Relaxed structures: Fm-3m LaSb(100) on P43212 Y2Ge2O7(001)

2 cells of LaSb(100) on 1 of Y2Ge2O7(001), with [010] along [100]; the film is strained by +4.0% and +4.0% in the plane and −1.0% along its normal. The learned potential PET-MAD placed the film on the substrate, for up to three pairs of terminations. DFT then relaxed up to 6 Å on each side of the interface, with the rest of the substrate held and the rest of the film rigid, and the same atoms of each slab alone.

The interface (12 Ge, 8 La, 42 O, 8 Sb and 12 Y atoms), relaxed in r2SCAN+rVV10:
82
Lattice="6.7994 0 0 0 6.7994 0 0 0 44.8" pbc="T T F"
O 4.925 4.329 6.618
O 3.517 1.601 7.058
Y 4.157 6.213 7.322
Ge 3.965 3.221 7.591
O 2.838 4.617 8.108
O 4.879 2.674 9.067
O 4.721 6.166 9.399
O 0.413 4.547 10.085
O 0.568 0.327 10.174
Y 2.503 5.666 10.288
Ge 6.141 5.892 10.395
Ge 4.099 2.351 10.619
Y 0.832 2.493 10.663
O 2.88 3.585 10.774
O 2.958 1.055 11.063
O 5.568 2.26 11.549
O 5.393 5.604 11.981
O 2.385 5.554 12.572
O 1.097 2.971 12.898
Y 2.398 0.845 13.436
O 3.614 2.873 13.55
Ge 2.36 4.078 13.497
O 0.214 0.526 13.581
Ge 5.76 6.121 13.633
Y 5.798 2.554 13.694
O 4.497 0.428 14.232
O 5.827 4.652 14.562
O 2.056 4.743 15.113
O 2.148 0.973 15.664
O 6.371 2.303 15.993
Y 4.245 1.001 16.531
Ge 0.678 1.04 16.592
O 6.273 6.585 16.645
O 3.926 3.186 16.675
Ge 2.722 4.439 16.728
Y 5.954 4.401 16.789
O 3.828 5.702 17.327
O 1.252 4.372 17.656
O 1.344 1.344 18.207
O 4.372 1.252 18.758
O 5.702 3.828 19.088
Y 4.401 5.954 19.626
Ge 4.439 2.722 19.687
O 3.186 3.926 19.739
Ge 1.04 0.678 19.823
O 6.585 6.273 19.77
Y 1.001 4.245 19.884
O 2.312 6.407 20.438
O 0.923 2.107 20.808
O 4.765 2.171 21.332
O 4.604 5.889 21.905
O 0.405 4.463 22.026
Ge 6.08 5.606 22.772
Y 2.482 5.908 22.795
Ge 3.911 2.436 22.857
O 2.777 3.739 22.872
O 0.392 0.124 23.012
Y 0.605 2.361 22.995
O 2.696 1.298 23.488
O 5.267 2.015 23.902
O 5.852 4.574 24.204
O 3.456 5.936 24.767
Ge 4.69 4.912 25.519
Y 4.092 1.126 25.587
O 3.861 3.472 26.11
O 5.509 6.327 26.276
Sb 6.473 3.287 28.29
Sb 2.912 0.167 28.388
La 2.989 3.484 28.399
La 6.425 6.71 28.408
La 3.016 0.045 31.618
La 6.402 3.409 31.576
Sb 3.023 3.458 31.639
Sb 6.391 6.796 31.651
Sb 3.002 0.03 34.828
Sb 6.401 3.43 34.828
La 6.414 0.03 34.889
La 3.014 3.43 34.889
La 3.01 0.031 37.945
La 6.41 3.431 37.945
Sb 6.411 0.029 38.116
Sb 3.011 3.429 38.116

The slab of P43212 Y2Ge2O7(001) alone (12 Ge, 42 O and 12 Y atoms), relaxed in r2SCAN+rVV10:
66
Lattice="6.7994 0 0 0 6.7994 0 0 0 33.6" pbc="T T F"
O 4.925 4.329 6.832
O 3.517 1.601 7.271
Y 4.157 6.213 7.536
Ge 3.965 3.221 7.804
O 2.838 4.617 8.322
O 4.879 2.674 9.281
O 4.721 6.166 9.613
O 0.413 4.547 10.298
O 0.568 0.327 10.388
Y 2.503 5.666 10.502
Ge 6.141 5.892 10.608
Ge 4.099 2.351 10.833
Y 0.832 2.493 10.877
O 2.88 3.585 10.988
O 2.958 1.055 11.277
O 5.568 2.26 11.763
O 5.393 5.604 12.195
O 2.385 5.554 12.786
O 1.097 2.971 13.112
Y 2.398 0.845 13.65
Ge 2.36 4.078 13.711
O 0.214 0.526 13.795
O 3.614 2.873 13.764
Ge 5.76 6.121 13.847
Y 5.798 2.554 13.908
O 4.497 0.428 14.446
O 5.827 4.652 14.775
O 2.056 4.743 15.326
O 2.148 0.973 15.877
O 6.371 2.303 16.207
Y 4.245 1.001 16.745
Ge 0.678 1.04 16.806
O 3.926 3.186 16.889
Ge 2.722 4.439 16.942
O 6.273 6.585 16.858
Y 5.954 4.401 17.003
O 3.828 5.702 17.541
O 1.252 4.372 17.87
O 1.344 1.344 18.421
O 4.372 1.252 18.972
O 5.702 3.828 19.302
Y 4.401 5.954 19.84
Ge 4.439 2.722 19.9
Ge 1.04 0.678 20.037
O 3.186 3.926 19.953
O 6.585 6.273 19.984
Y 1.001 4.245 20.098
O 2.308 6.399 20.642
O 0.947 2.116 21.004
O 4.796 2.159 21.53
O 4.61 5.905 22.13
O 0.382 4.436 22.281
Ge 6.075 5.612 23.023
Y 2.494 5.881 23.032
Ge 3.974 2.429 23.066
O 2.807 3.707 23.052
O 0.43 0.117 23.186
Y 0.68 2.33 23.17
O 2.773 1.281 23.711
O 5.349 1.993 24.089
O 5.767 4.737 24.513
O 3.221 5.882 25.081
Y 4.144 1.163 25.781
Ge 4.534 4.935 25.836
O 4.135 3.322 26.337
O 5.117 6.322 26.752

The strained slab of Fm-3m LaSb(100) alone (8 La and 8 Sb atoms), relaxed in r2SCAN+rVV10:
16
Lattice="6.7994 0 0 0 6.7994 0 0 0 23.04" pbc="T T F"
Sb 3.003 0.063 6.641
Sb 6.404 3.463 6.641
La 6.403 0.064 6.778
La 3.001 3.464 6.778
La 3.003 0.061 9.883
Sb 6.402 0.062 9.926
Sb 3.002 3.462 9.926
La 6.403 3.461 9.883
Sb 2.995 0.057 13.116
Sb 6.395 3.457 13.116
La 6.407 0.057 13.176
La 3.008 3.457 13.176
La 3.004 0.058 16.233
La 6.404 3.458 16.233
Sb 6.405 0.056 16.403
Sb 3.005 3.455 16.403
